Relaxed crystal structures

LaCuIn (P-62m), relaxed in r2SCAN:
{"group": "P-62m", "cell": {"a": 7.578, "c": 4.257}, "sites": [["La", "3f", 0.4182, 0, 0], ["Cu", "1a", 0, 0, 0], ["Cu", "2d", "1/3", "2/3", 0.5], ["In", "3g", 0.7598, 0, 0.5]]}

Sr2Cu5Al5 (Amm2), relaxed in r2SCAN:
{"group": "Amm2", "cell": {"a": 5.258, "b": 10.307, "c": 8.087}, "sites": [["Sr", "2a", 0, 0, 0], ["Sr", "2b", 0.5, 0, 0.3513], ["Cu", "2a", 0, 0, 0.602], ["Cu", "4d", 0, 0.1935, 0.3963], ["Cu", "4e", 0.5, 0.197, 0.9355], ["Al", "2b", 0.5, 0, 0.7647], ["Al", "8f", 0.2469, 0.2099, 0.6647]]}

Sr2Cu5Al5 (Cmmm), relaxed in r2SCAN:
{"group": "Cmmm", "cell": {"a": 5.42, "b": 9.424, "c": 8.235}, "sites": [["Sr", "4k", 0, 0, 0.2486], ["Cu", "8n", 0, 0.3324, 0.2488], ["Cu", "2b", 0.5, 0, 0], ["Al", "4e", 0.25, 0.25, 0], ["Al", "2c", 0.5, 0, 0.5], ["Al", "4f", 0.25, 0.25, 0.5]]}

CuSbAs2 (P21/c), relaxed in r2SCAN:
{"group": "P2_1/c", "cell": {"a": 8.171, "b": 5.823, "c": 9.152, "beta": 117.12}, "sites": [["Cu", "4e", 0.1725, 0.6458, 0.8643], ["Sb", "4e", 0.295, 0.366, 0.1037], ["As", "4e", 0.0504, 0.0991, 0.134], ["As", "4e", 0.4145, 0.878, 0.8768]]}

NiCu3Al6 (P3m1), relaxed in r2SCAN:
{"group": "P3m1", "cell": {"a": 4.092, "c": 9.829}, "sites": [["Ni", "1a", 0, 0, 0], ["Cu", "1a", 0, 0, 0.4969], ["Cu", "1b", "1/3", "2/3", 0.1485], ["Cu", "1b", "1/3", "2/3", 0.6499], ["Al", "1a", 0, 0, 0.2458], ["Al", "1a", 0, 0, 0.7564], ["Al", "1b", "1/3", "2/3", 0.395], ["Al", "1b", "1/3", "2/3", 0.8999], ["Al", "1c", "2/3", "1/3", 0.0552], ["Al", "1c", "2/3", "1/3", 0.5754]]}

Cu5Al5Pb2 (Cmmm), relaxed in r2SCAN:
{"group": "Cmmm", "cell": {"a": 5.439, "b": 9.23, "c": 8.098}, "sites": [["Pb", "4k", 0, 0, 0.2418], ["Cu", "8n", 0, 0.3354, 0.2502], ["Cu", "2b", 0.5, 0, 0], ["Al", "4e", 0.25, 0.25, 0], ["Al", "2c", 0.5, 0, 0.5], ["Al", "4f", 0.25, 0.25, 0.5]]}
